Relaxed point defects in CoMg3O4 (Pm-3m)

Each is one defect in a periodic cell, named by the atoms that it adds and removes. Nearby atoms may have rearranged, and its site needn't be the most stable one. Unless it was free, the lattice is the bulk crystal's, which may come from another functional.

One O vacancy (Co12Mg36O47), relaxed in r2SCAN+rVV10+U:
95
Lattice="4.1988 8.4116 4.1988 -8.4186 4.2198 -4.2058 8.4186 -12.6455 12.6315" pbc="T T T"
O -6.314 2.108 -2.098
Mg -4.209 2.109 -2.101
Mg -6.313 4.215 -2.069
O -6.318 6.324 -2.102
Co -4.202 0.004 0.004
O -2.101 0.002 0.001
O -4.211 2.109 0.002
Mg -2.097 2.092 -0.002
Co -4.21 4.211 0.004
O -2.108 4.207 -0.005
O -4.217 6.314 -0.001
Mg -2.11 6.311 -0.004
Co -4.22 8.418 -0.002
O -4.21 10.529 -0.004
O -2.105 -2.105 2.108
Mg 0 -2.108 2.107
Mg -2.097 -0.002 2.091
O 0.008 -0.001 2.1
O -2.104 2.104 2.103
Mg -0.001 2.102 2.101
Mg -2.109 4.208 2.098
O -0.003 4.208 2.097
Mg 2.1 4.213 2.104
O -2.111 6.313 2.1
Mg -0.004 6.314 2.1
Mg -2.114 8.413 2.104
O -0.009 8.417 2.096
O -2.109 -4.211 4.215
Co -0.007 -4.213 4.213
O 2.105 -4.215 4.211
Mg -2.116 -2.122 4.211
O -0.002 -2.106 4.212
Mg 2.103 -2.114 4.215
O -2.108 -0.005 4.207
Co -0.006 -0.006 4.212
O 2.1 -0.005 4.216
Mg -2.109 2.098 4.202
O -0.005 2.101 4.208
Mg 2.098 2.104 4.213
Co -0.004 4.208 4.203
O 2.097 4.207 4.208
O -0.008 6.308 4.203
Mg 2.106 6.324 4.204
Mg 0 -6.318 6.318
O 2.105 -6.318 6.314
Mg 4.209 -6.321 6.315
O -0.002 -4.214 6.319
Mg 2.103 -4.211 6.312
O 4.208 -4.217 6.315
Mg -0.006 -2.111 6.315
O 2.101 -2.111 6.315
Mg 4.208 -2.114 6.311
O -0.008 -0.006 6.318
Mg 2.098 -0.006 6.317
O 4.204 -0.009 6.311
Mg -0.01 2.1 6.314
O 2.094 2.098 6.312
Mg 4.2 2.096 6.31
O -0.019 4.203 6.315
Mg 2.087 4.204 6.324
O 4.2 4.2 6.305
Co 0.142 -8.423 8.429
Mg 2.106 -6.288 8.421
O 4.199 -6.326 8.419
O 2.103 -4.21 8.42
Co 4.209 -4.215 8.417
Mg 2.1 -2.109 8.42
O 4.207 -2.112 8.416
O 2.097 -0.005 8.42
Co 4.199 -0.009 8.411
O 6.308 -0.012 8.405
Mg 2.087 2.11 8.417
O 4.201 2.093 8.413
Mg 6.306 2.096 8.406
O 6.314 -10.537 10.527
O 4.199 -8.433 10.525
Mg 6.302 -8.434 10.511
Mg 4.203 -6.329 10.523
O 6.306 -6.329 10.523
O 4.204 -4.222 10.524
Mg 6.308 -4.231 10.517
Mg 4.205 -2.114 10.524
O 6.307 -2.122 10.517
O 4.21 -0.01 10.522
Mg 6.303 -0.013 10.484
O 8.428 -10.546 12.63
Co 8.413 -8.434 12.625
O 8.413 -6.332 12.626
O 6.306 -4.233 12.627
Co 8.414 -4.229 12.628
Mg 6.302 -2.156 12.626
O 8.399 -2.117 12.622
Co 8.266 -0.021 12.618
O 10.521 -6.334 14.729
Mg 10.525 -4.229 14.741
